Relaxed structures: Fm-3m NaF(100) on Ia-3 Lu2O3(100)

10 cells of NaF(100) on 1 of Lu2O3(100), with [021] along [001]; the film is strained by +0.7% and +0.7% in the plane and +0.0% along its normal. The learned potential PET-MAD placed the film on the substrate, for up to three pairs of terminations. DFT then relaxed up to 6 Å on each side of the interface, with the rest of the substrate held and the rest of the film rigid, and the same atoms of each slab alone.

The interface (80 F, 64 Lu, 80 Na and 96 O atoms), relaxed in r2SCAN+rVV10:
320
Lattice="10.2395 0 0 0 10.2395 0 0 0 53.76" pbc="T T F"
O 8.641 6.395 7.06
Lu 4.771 7.437 8.266
Lu 9.754 7.615 8.267
Lu 7.916 5.096 8.516
Lu 2.535 0.127 8.602
O 1.357 8.552 8.998
O 3.85 1.578 9.236
O 6.37 6.756 9.216
O 9.248 3.618 9.275
O 3.634 6.191 9.324
O 4.071 9.027 9.36
O 8.786 9.011 9.35
O 6.956 0.855 9.488
O 6.459 3.995 9.705
O 1.242 1.13 9.797
O 9.104 6.34 9.832
Lu 7.758 2.461 10.45
Lu 5.287 0.431 10.491
Lu 5.215 5.334 10.679
Lu 2.547 7.615 10.665
Lu 7.63 7.798 10.705
Lu 10.178 9.929 10.669
Lu 2.668 2.428 10.761
Lu 10.121 4.731 10.816
O 4.031 3.875 11.723
O 1.131 6.339 11.671
O 6.14 9.032 11.718
O 9.194 1.216 11.755
O 1.256 3.55 12.048
O 6.685 6.244 12.038
O 1.57 9.105 11.978
O 3.576 1.097 12.053
O 6.373 1.624 12.125
O 8.688 4.011 12.099
O 3.877 6.683 12.14
O 8.98 8.693 12.189
Lu 7.64 0.053 12.919
Lu 2.584 5.116 12.93
Lu 4.822 2.536 13.271
Lu 9.899 2.548 13.278
Lu 0.331 7.689 13.262
Lu 5.445 7.681 13.261
Lu 7.667 5.125 13.617
Lu 2.564 10.225 13.598
O 1.23 1.562 14.403
O 6.349 3.558 14.403
O 9.01 6.682 14.403
O 3.89 8.678 14.403
O 8.678 1.11 14.523
O 3.558 4.01 14.523
O 1.562 6.229 14.523
O 6.682 9.13 14.523
O 4.01 1.23 14.856
O 9.13 3.89 14.856
O 6.229 6.349 14.856
O 1.11 9.01 14.856
Lu 0 0.339 15.854
Lu 2.56 2.56 15.854
Lu 7.68 2.56 15.854
Lu 5.12 4.78 15.854
Lu 0 5.459 15.854
Lu 2.56 7.68 15.854
Lu 7.68 7.68 15.854
Lu 5.12 9.9 15.854
O 6.229 1.23 16.851
O 1.11 3.89 16.851
O 4.01 6.349 16.851
O 9.13 9.01 16.851
O 1.562 1.11 17.184
O 6.682 4.01 17.184
O 8.678 6.229 17.184
O 3.558 9.13 17.184
O 9.01 1.562 17.304
O 3.89 3.558 17.304
O 1.23 6.682 17.304
O 6.349 8.678 17.304
Lu 7.68 0 18.074
Lu 2.56 5.12 18.074
Lu 0.339 2.56 18.413
Lu 5.459 2.56 18.413
Lu 4.78 7.68 18.413
Lu 9.9 7.68 18.413
Lu 2.56 0 18.753
Lu 7.68 5.12 18.753
O 3.89 1.562 19.523
O 9.01 3.558 19.523
O 6.349 6.682 19.523
O 1.23 8.678 19.523
O 6.682 1.11 19.643
O 1.562 4.01 19.643
O 3.558 6.229 19.643
O 8.678 9.13 19.643
O 1.11 1.23 19.975
O 6.229 3.89 19.975
O 9.13 6.349 19.975
O 4.01 9.01 19.975
Lu 5.12 0.339 20.973
Lu 2.56 2.56 20.973
Lu 7.68 2.56 20.973
Lu 0 4.78 20.973
Lu 5.12 5.459 20.973
Lu 2.56 7.68 20.973
Lu 7.68 7.68 20.973
Lu 0 9.9 20.973
O 9.13 1.23 21.971
O 4.01 3.89 21.971
O 1.11 6.349 21.971
O 6.229 9.01 21.971
O 3.558 1.11 22.303
O 8.678 4.01 22.303
O 6.682 6.229 22.303
O 1.562 9.13 22.303
O 6.349 1.562 22.424
O 1.23 3.558 22.424
O 3.89 6.682 22.424
O 9.01 8.678 22.424
Lu 7.675 0.021 23.195
Lu 2.589 5.103 23.168
Lu 9.892 2.547 23.547
Lu 4.787 2.56 23.547
Lu 0.354 7.702 23.525
Lu 5.434 7.684 23.536
Lu 7.646 5.105 23.897
Lu 2.59 10.215 23.881
O 1.253 1.546 24.625
O 6.334 3.555 24.69
O 1.614 6.253 24.667
O 9.014 6.654 24.737
O 3.901 8.662 24.668
O 8.652 1.131 24.804
O 3.556 3.988 24.775
O 6.665 9.15 24.758
O 4.078 1.203 25.087
O 9.082 3.874 25.102
O 6.217 6.358 25.107
O 1.108 9.021 25.063
Lu 0.174 5.41 25.871
Lu 7.622 7.816 26
Lu 0.029 0.323 26.073
Lu 2.641 2.476 26.102
Lu 7.644 2.614 26.174
Lu 5.077 4.812 26.169
Lu 2.561 7.719 26.183
Lu 5.058 9.884 26.231
O 1.146 3.839 26.94
O 9.074 9.043 26.975
O 3.844 6.235 27.132
O 1.029 6.593 27.343
O 1.53 1.131 27.419
O 6.238 1.239 27.356
O 3.502 9.17 27.373
O 6.649 4.081 27.497
O 6.446 8.651 27.548
O 3.888 3.45 27.626
O 8.966 1.638 27.656
Lu 2.347 5.115 28.229
Lu 7.769 10.142 28.222
Lu 0.471 2.484 28.51
Na 4.728 7.73 28.552
Lu 5.552 2.77 28.749
Na 0.123 7.832 28.877
Na 2.541 10.197 29.092
O 1.371 3.931 29.689
F 9.254 9.514 29.763
F 2.003 6.49 29.873
F 4.296 1.401 29.973
Na 6.942 5.279 30.105
F 7.251 3.005 30.235
F 6.961 0.114 30.276
F 4.743 4.356 30.284
F 0.724 1.407 30.386
F 8.805 6.442 30.459
F 5.832 7.343 30.574
F 3.21 8.693 30.615
Na 8.758 1.335 30.678
Na 2.945 2.911 30.689
Na 7.767 8.265 30.716
Na 5.016 9.689 30.707
Na 0.351 5.407 30.833
Na 3.865 6.514 30.824
Na 0.793 2.182 32.727
F 8.959 1.229 32.843
Na 7.871 3.288 32.785
Na 4.952 4.219 32.778
F 10.032 4.314 32.802
F 6.921 5.316 32.823
Na 2.781 8.437 32.778
Na 10.113 9.389 32.809
F 2.863 3.231 32.867
Na 8.921 6.353 32.875
F 0.776 7.24 32.875
Na 5.896 7.34 32.914
F 7.973 8.439 32.892
F 4.962 9.428 32.93
F 1.846 0.216 33.014
Na 6.941 0.243 32.962
Na 3.877 1.172 33.006
F 5.882 2.198 32.997
F 3.854 6.281 32.957
Na 1.871 5.265 33.077
F 7.97 3.26 35.147
Na 1.818 0.181 35.214
F 6.959 0.182 35.212
F 3.879 1.197 35.235
Na 9.009 1.215 35.164
F 0.798 2.246 35.151
Na 5.926 2.237 35.219
Na 2.856 3.229 35.198
F 4.89 4.278 35.167
Na 9.999 4.265 35.162
F 1.822 5.282 35.24
Na 6.933 5.289 35.168
Na 3.883 6.326 35.212
F 8.979 6.32 35.166
F 5.935 7.345 35.184
Na 0.798 7.351 35.176
F 2.849 8.359 35.168
Na 7.979 8.382 35.192
Na 4.895 9.386 35.203
F 10.014 9.393 35.157
F 1.827 0.179 37.474
Na 6.947 0.179 37.474
Na 3.875 1.203 37.474
F 8.995 1.203 37.474
Na 0.803 2.227 37.474
F 5.923 2.227 37.474
F 2.851 3.251 37.474
Na 7.971 3.251 37.474
Na 4.899 4.275 37.474
F 10.018 4.275 37.474
Na 1.827 5.299 37.474
F 6.947 5.299 37.474
F 3.875 6.323 37.474
Na 8.995 6.323 37.474
F 0.803 7.346 37.474
Na 5.923 7.346 37.474
Na 2.851 8.37 37.474
F 7.971 8.37 37.474
F 4.899 9.394 37.474
Na 10.018 9.394 37.474
Na 1.827 0.179 39.747
F 6.947 0.179 39.747
F 3.875 1.203 39.747
Na 8.995 1.203 39.747
F 0.803 2.227 39.747
Na 5.923 2.227 39.747
Na 2.851 3.251 39.747
F 7.971 3.251 39.747
F 4.899 4.275 39.747
Na 10.018 4.275 39.747
F 1.827 5.299 39.747
Na 6.947 5.299 39.747
Na 3.875 6.323 39.747
F 8.995 6.323 39.747
Na 0.803 7.346 39.747
F 5.923 7.346 39.747
F 2.851 8.37 39.747
Na 7.971 8.37 39.747
Na 4.899 9.394 39.747
F 10.018 9.394 39.747
F 1.827 0.179 42.019
Na 6.947 0.179 42.019
Na 3.875 1.203 42.019
F 8.995 1.203 42.019
Na 0.803 2.227 42.019
F 5.923 2.227 42.019
F 2.851 3.251 42.019
Na 7.971 3.251 42.019
Na 4.899 4.275 42.019
F 10.018 4.275 42.019
Na 1.827 5.299 42.019
F 6.947 5.299 42.019
F 3.875 6.323 42.019
Na 8.995 6.323 42.019
F 0.803 7.346 42.019
Na 5.923 7.346 42.019
Na 2.851 8.37 42.019
F 7.971 8.37 42.019
F 4.899 9.394 42.019
Na 10.018 9.394 42.019
Na 1.833 0.175 44.308
F 6.953 0.175 44.303
F 3.881 1.198 44.303
Na 9.001 1.199 44.308
F 0.81 2.223 44.303
Na 5.929 2.223 44.308
Na 2.857 3.247 44.308
F 7.977 3.246 44.303
F 4.905 4.27 44.303
Na 10.025 4.271 44.308
F 1.834 5.294 44.303
Na 6.953 5.295 44.308
Na 3.881 6.319 44.308
F 9.001 6.318 44.303
Na 0.809 7.343 44.308
F 5.929 7.342 44.303
F 2.857 8.366 44.303
Na 7.977 8.367 44.308
Na 4.905 9.391 44.308
F 10.025 9.39 44.303
F 1.829 0.179 46.612
Na 6.947 0.18 46.578
Na 3.876 1.204 46.578
F 8.996 1.203 46.612
Na 0.804 2.228 46.578
F 5.924 2.227 46.612
F 2.852 3.251 46.612
Na 7.971 3.252 46.578
Na 4.899 4.276 46.578
F 10.02 4.275 46.612
Na 1.828 5.3 46.578
F 6.948 5.299 46.612
F 3.876 6.323 46.612
Na 8.995 6.324 46.578
F 0.804 7.346 46.612
Na 5.923 7.348 46.578
Na 2.852 8.372 46.578
F 7.972 8.37 46.612
F 4.9 9.394 46.612
Na 10.019 9.396 46.578

The strained slab of Fm-3m NaF(100) alone (80 F and 80 Na atoms), relaxed in r2SCAN+rVV10:
160
Lattice="10.2395 0 0 0 10.2395 0 0 0 30.24" pbc="T T F"
Na 1.847 0.169 7.144
F 6.965 0.169 7.127
F 3.894 1.194 7.127
Na 9.014 1.193 7.144
F 0.822 2.217 7.127
Na 5.942 2.217 7.143
Na 2.87 3.241 7.143
F 7.989 3.241 7.128
F 4.918 4.266 7.127
Na 10.038 4.265 7.144
F 1.847 5.289 7.127
Na 6.966 5.289 7.144
Na 3.894 6.313 7.144
F 9.014 6.313 7.127
Na 0.823 7.337 7.143
F 5.943 7.338 7.128
F 2.871 8.361 7.126
Na 7.99 8.361 7.143
Na 4.917 9.385 7.144
F 10.038 9.385 7.127
F 1.846 0.17 9.422
Na 6.963 0.169 9.42
Na 3.893 1.193 9.419
F 9.012 1.194 9.423
Na 0.821 2.216 9.42
F 5.941 2.218 9.424
F 2.87 3.241 9.422
Na 7.989 3.242 9.42
Na 4.916 4.264 9.419
F 10.037 4.266 9.422
Na 1.845 5.289 9.418
F 6.964 5.29 9.424
F 3.892 6.314 9.422
Na 9.013 6.314 9.418
F 0.822 7.338 9.422
Na 5.939 7.338 9.419
Na 2.868 8.361 9.419
F 7.989 8.361 9.423
F 4.916 9.386 9.423
Na 10.037 9.386 9.419
Na 1.846 0.17 11.708
F 6.965 0.17 11.708
F 3.893 1.194 11.708
Na 9.012 1.194 11.708
F 0.822 2.218 11.707
Na 5.94 2.218 11.709
Na 2.869 3.242 11.708
F 7.989 3.242 11.708
F 4.917 4.266 11.708
Na 10.037 4.266 11.708
F 1.845 5.29 11.707
Na 6.964 5.292 11.709
Na 3.892 6.313 11.707
F 9.014 6.314 11.708
Na 0.823 7.338 11.708
F 5.941 7.338 11.708
F 2.869 8.361 11.707
Na 7.99 8.36 11.708
Na 4.917 9.386 11.708
F 10.038 9.386 11.707
F 1.847 0.17 13.992
Na 6.966 0.17 13.992
Na 3.894 1.194 13.992
F 9.014 1.194 13.992
Na 0.823 2.218 13.992
F 5.942 2.218 13.992
F 2.871 3.242 13.992
Na 7.99 3.242 13.992
Na 4.918 4.266 13.992
F 10.038 4.266 13.992
Na 1.847 5.29 13.992
F 6.966 5.29 13.992
F 3.894 6.314 13.992
Na 9.014 6.314 13.992
F 0.823 7.338 13.992
Na 5.942 7.338 13.992
Na 2.871 8.361 13.992
F 7.99 8.361 13.992
F 4.918 9.385 13.992
Na 10.038 9.385 13.992
Na 1.847 0.17 16.265
F 6.966 0.17 16.265
F 3.894 1.194 16.265
Na 9.014 1.194 16.265
F 0.823 2.218 16.265
Na 5.942 2.218 16.265
Na 2.871 3.242 16.265
F 7.99 3.242 16.265
F 4.918 4.266 16.265
Na 10.038 4.266 16.265
F 1.847 5.29 16.265
Na 6.966 5.29 16.265
Na 3.894 6.314 16.265
F 9.014 6.314 16.265
Na 0.823 7.338 16.265
F 5.942 7.338 16.265
F 2.871 8.361 16.265
Na 7.99 8.361 16.265
Na 4.918 9.385 16.265
F 10.038 9.385 16.265
F 1.847 0.17 18.538
Na 6.966 0.17 18.538
Na 3.894 1.194 18.538
F 9.014 1.194 18.538
Na 0.823 2.218 18.538
F 5.942 2.218 18.538
F 2.871 3.242 18.538
Na 7.99 3.242 18.538
Na 4.918 4.266 18.538
F 10.038 4.266 18.538
Na 1.847 5.29 18.538
F 6.966 5.29 18.538
F 3.894 6.314 18.538
Na 9.014 6.314 18.538
F 0.823 7.338 18.538
Na 5.942 7.338 18.538
Na 2.871 8.361 18.538
F 7.99 8.361 18.538
F 4.918 9.385 18.538
Na 10.038 9.385 18.538
Na 1.853 0.166 20.827
F 6.973 0.166 20.822
F 3.901 1.19 20.822
Na 9.021 1.19 20.827
F 0.829 2.213 20.822
Na 5.949 2.214 20.827
Na 2.877 3.238 20.827
F 7.997 3.237 20.822
F 4.925 4.261 20.822
Na 10.044 4.262 20.827
F 1.853 5.285 20.822
Na 6.973 5.286 20.827
Na 3.901 6.31 20.827
F 9.021 6.309 20.822
Na 0.829 7.334 20.827
F 5.949 7.333 20.822
F 2.877 8.357 20.822
Na 7.997 8.358 20.827
Na 4.925 9.382 20.827
F 10.045 9.381 20.822
F 1.848 0.17 23.131
Na 6.967 0.171 23.097
Na 3.895 1.195 23.097
F 9.016 1.194 23.131
Na 0.824 2.219 23.097
F 5.944 2.218 23.131
F 2.872 3.242 23.131
Na 7.991 3.243 23.097
Na 4.919 4.267 23.097
F 10.04 4.266 23.131
Na 1.847 5.291 23.097
F 6.968 5.29 23.131
F 3.896 6.314 23.131
Na 9.015 6.315 23.097
F 0.824 7.338 23.131
Na 5.943 7.339 23.097
Na 2.871 8.363 23.097
F 7.992 8.361 23.131
F 4.92 9.385 23.131
Na 10.039 9.387 23.097

The interface (80 F, 64 Lu, 80 Na and 96 O atoms), relaxed in r2SCAN+rVV10:
320
Lattice="10.2395 0 0 0 10.2395 0 0 0 53.76" pbc="T T F"
O 6.517 3.846 6.646
O 8.832 6.405 6.643
Lu 7.676 5.127 7.785
Lu 5.659 2.553 7.879
Lu 9.704 7.688 7.881
Lu 2.559 0.004 8.272
O 3.798 1.747 8.666
O 1.325 8.504 8.666
O 9.054 3.707 8.939
O 6.299 6.54 8.936
O 6.686 1.093 8.955
O 8.674 9.147 8.953
O 1.27 1.055 9.446
O 3.849 9.192 9.447
O 6.228 3.75 9.485
O 9.127 6.491 9.482
Lu 7.818 2.479 10.178
Lu 7.538 7.766 10.176
Lu 5.226 0.359 10.287
Lu 10.132 9.886 10.287
Lu 2.593 2.447 10.372
Lu 9.99 4.841 10.404
Lu 5.369 5.402 10.404
Lu 2.527 7.798 10.373
O 3.978 3.891 11.324
O 1.143 6.353 11.323
O 9.189 1.201 11.369
O 6.17 9.043 11.37
O 1.203 3.571 11.62
O 3.92 6.671 11.618
O 3.575 1.12 11.652
O 8.62 3.979 11.734
O 6.742 6.266 11.732
O 1.545 9.122 11.652
O 6.389 1.565 11.799
O 8.974 8.679 11.799
Lu 2.561 5.123 12.51
Lu 7.679 0.001 12.581
Lu 4.814 2.562 12.89
Lu 9.9 2.554 12.898
Lu 0.304 7.681 12.891
Lu 5.458 7.688 12.897
Lu 2.559 0 13.245
Lu 7.678 5.121 13.285
O 1.23 1.562 14.033
O 6.349 3.558 14.033
O 9.01 6.682 14.033
O 3.89 8.678 14.033
O 8.678 1.11 14.153
O 3.558 4.01 14.153
O 1.562 6.229 14.153
O 6.682 9.13 14.153
O 4.01 1.23 14.486
O 9.13 3.89 14.486
O 6.229 6.349 14.486
O 1.11 9.01 14.486
Lu 0 0.339 15.483
Lu 2.56 2.56 15.483
Lu 7.68 2.56 15.483
Lu 5.12 4.78 15.483
Lu 0 5.459 15.483
Lu 2.56 7.68 15.483
Lu 7.68 7.68 15.483
Lu 5.12 9.9 15.483
O 6.229 1.23 16.481
O 1.11 3.89 16.481
O 4.01 6.349 16.481
O 9.13 9.01 16.481
O 1.562 1.11 16.814
O 6.682 4.01 16.814
O 8.678 6.229 16.814
O 3.558 9.13 16.814
O 9.01 1.562 16.934
O 3.89 3.558 16.934
O 1.23 6.682 16.934
O 6.349 8.678 16.934
Lu 7.68 0 17.704
Lu 2.56 5.12 17.704
Lu 0.339 2.56 18.043
Lu 5.459 2.56 18.043
Lu 4.78 7.68 18.043
Lu 9.9 7.68 18.043
Lu 2.56 0 18.383
Lu 7.68 5.12 18.383
O 3.89 1.562 19.153
O 9.01 3.558 19.153
O 6.349 6.682 19.153
O 1.23 8.678 19.153
O 6.682 1.11 19.273
O 1.562 4.01 19.273
O 3.558 6.229 19.273
O 8.678 9.13 19.273
O 1.11 1.23 19.605
O 6.229 3.89 19.605
O 9.13 6.349 19.605
O 4.01 9.01 19.605
Lu 5.12 0.339 20.603
Lu 2.56 2.56 20.603
Lu 7.68 2.56 20.603
Lu 0 4.78 20.603
Lu 5.12 5.459 20.603
Lu 2.56 7.68 20.603
Lu 7.68 7.68 20.603
Lu 0 9.9 20.603
O 9.13 1.23 21.601
O 4.01 3.89 21.601
O 1.11 6.349 21.601
O 6.229 9.01 21.601
O 3.558 1.11 21.933
O 8.678 4.01 21.933
O 6.682 6.229 21.933
O 1.562 9.13 21.933
O 6.349 1.562 22.053
O 1.23 3.558 22.053
O 3.89 6.682 22.053
O 9.01 8.678 22.053
Lu 7.68 0 22.799
Lu 2.56 5.12 22.774
Lu 4.77 2.543 23.167
Lu 9.929 2.558 23.178
Lu 0.349 7.696 23.167
Lu 5.43 7.682 23.178
Lu 2.56 0 23.499
Lu 7.68 5.12 23.561
O 1.256 1.553 24.278
O 3.501 3.969 24.314
O 1.618 6.271 24.314
O 3.864 8.686 24.278
O 8.698 1.094 24.386
O 6.314 3.578 24.421
O 9.046 6.662 24.421
O 6.662 9.146 24.386
O 4.061 1.19 24.693
O 9.072 3.869 24.741
O 6.287 6.37 24.741
O 1.059 9.05 24.693
Lu 7.685 2.386 25.642
Lu 4.881 4.847 25.602
Lu 0.239 5.393 25.603
Lu 7.674 7.854 25.642
Lu 0.082 0.359 25.778
Lu 2.674 2.47 25.833
Lu 2.446 7.769 25.833
Lu 5.038 9.881 25.777
O 1.144 3.765 26.517
O 3.976 6.474 26.517
O 6.379 1.046 26.641
O 8.98 9.194 26.641
O 3.966 3.667 27.045
O 1.153 6.572 27.045
O 1.563 1.116 27.128
O 3.556 9.124 27.127
O 8.934 1.737 27.276
O 6.425 8.503 27.276
Lu 7.679 0 27.854
Lu 2.56 5.12 27.933
Lu 0.478 2.515 28.203
Lu 4.641 7.726 28.203
O 1.315 4.07 29.208
O 3.805 6.17 29.208
Na 2.561 0.001 29.645
F 7.677 0.003 30.036
F 0.258 1.212 30
F 4.859 9.029 30
Na 4.515 4.426 30.687
Na 0.607 5.819 30.686
Na 5.459 1.113 30.808
Na 9.901 9.133 30.808
F 3.405 1.783 30.926
F 1.715 8.457 30.926
Na 8.594 2.092 30.998
F 6.576 3.054 30.972
F 8.784 7.193 30.972
Na 6.765 8.155 30.998
Na 7.68 5.123 31.132
Na 1.613 3.161 31.175
F 9.559 4.009 31.231
F 5.8 6.237 31.23
Na 3.508 7.083 31.174
F 2.56 5.122 31.509
F 5.666 0.955 33.153
Na 3.571 2.029 33.235
Na 1.55 8.216 33.235
F 9.694 9.292 33.152
F 8.702 1.961 33.28
Na 6.617 3.088 33.282
Na 8.743 7.159 33.281
F 6.658 8.286 33.28
Na 0.568 0.995 33.433
F 1.5 3.006 33.433
F 4.614 4.06 33.431
Na 9.743 4.124 33.402
F 7.68 5.123 33.413
Na 5.617 6.123 33.402
F 0.507 6.186 33.431
F 3.621 7.24 33.433
Na 4.552 9.252 33.432
F 2.56 0.003 33.479
Na 7.68 0.004 33.461
Na 2.56 5.123 33.563
Na 5.622 1.043 35.649
F 6.67 3.049 35.636
F 8.69 7.198 35.636
Na 9.737 9.204 35.649
Na 2.56 0.004 35.69
F 7.68 0.004 35.666
F 0.483 1.01 35.682
F 3.599 2.039 35.659
Na 8.707 2.062 35.655
Na 1.548 3.057 35.686
Na 4.619 4.083 35.673
F 9.729 4.091 35.681
F 2.56 5.124 35.746
Na 7.68 5.124 35.663
Na 0.501 6.164 35.672
F 5.631 6.157 35.681
Na 3.572 7.191 35.686
F 1.521 8.208 35.659
Na 6.653 8.186 35.655
F 4.637 9.237 35.682
F 2.56 0.004 37.957
Na 7.68 0.004 37.957
Na 0.512 1.028 37.957
F 5.632 1.028 37.957
Na 3.584 2.052 37.957
F 8.704 2.052 37.957
F 1.536 3.076 37.957
Na 6.656 3.076 37.957
F 4.608 4.1 37.957
Na 9.728 4.1 37.957
Na 2.56 5.124 37.957
F 7.68 5.124 37.957
F 0.512 6.148 37.957
Na 5.632 6.148 37.957
F 3.584 7.171 37.957
Na 8.704 7.171 37.957
Na 1.536 8.195 37.957
F 6.656 8.195 37.957
Na 4.608 9.219 37.957
F 9.728 9.219 37.957
Na 2.56 0.004 40.23
F 7.68 0.004 40.23
F 0.512 1.028 40.23
Na 5.632 1.028 40.23
F 3.584 2.052 40.23
Na 8.704 2.052 40.23
Na 1.536 3.076 40.23
F 6.656 3.076 40.23
Na 4.608 4.1 40.23
F 9.728 4.1 40.23
F 2.56 5.124 40.23
Na 7.68 5.124 40.23
Na 0.512 6.148 40.23
F 5.632 6.148 40.23
Na 3.584 7.171 40.23
F 8.704 7.171 40.23
F 1.536 8.195 40.23
Na 6.656 8.195 40.23
F 4.608 9.219 40.23
Na 9.728 9.219 40.23
F 2.56 0.004 42.503
Na 7.68 0.004 42.503
Na 0.512 1.028 42.503
F 5.632 1.028 42.503
Na 3.584 2.052 42.503
F 8.704 2.052 42.503
F 1.536 3.076 42.503
Na 6.656 3.076 42.503
F 4.608 4.1 42.503
Na 9.728 4.1 42.503
Na 2.56 5.124 42.503
F 7.68 5.124 42.503
F 0.512 6.148 42.503
Na 5.632 6.148 42.503
F 3.584 7.171 42.503
Na 8.704 7.171 42.503
Na 1.536 8.195 42.503
F 6.656 8.195 42.503
Na 4.608 9.219 42.503
F 9.728 9.219 42.503
Na 2.566 0.007 44.792
F 7.687 0.008 44.787
F 0.519 1.032 44.787
Na 5.638 1.031 44.792
F 3.591 2.056 44.787
Na 8.71 2.055 44.792
Na 1.542 3.079 44.792
F 6.663 3.08 44.787
Na 4.614 4.103 44.792
F 9.735 4.104 44.787
F 2.567 5.128 44.787
Na 7.686 5.127 44.792
Na 0.518 6.151 44.792
F 5.639 6.152 44.787
Na 3.59 7.175 44.792
F 8.71 7.176 44.787
F 1.543 8.2 44.787
Na 6.662 8.199 44.792
F 4.615 9.224 44.787
Na 9.734 9.223 44.792
F 2.562 0.004 47.096
Na 7.681 0.003 47.062
Na 0.513 1.026 47.062
F 5.634 1.028 47.096
Na 3.585 2.05 47.062
F 8.706 2.052 47.096
F 1.538 3.076 47.096
Na 6.657 3.074 47.062
F 4.61 4.1 47.096
Na 9.729 4.098 47.062
Na 2.561 5.122 47.062
F 7.681 5.124 47.096
F 0.514 6.148 47.096
Na 5.633 6.146 47.062
F 3.586 7.171 47.096
Na 8.705 7.17 47.062
Na 1.537 8.194 47.062
F 6.658 8.195 47.096
Na 4.609 9.218 47.062
F 9.729 9.219 47.096
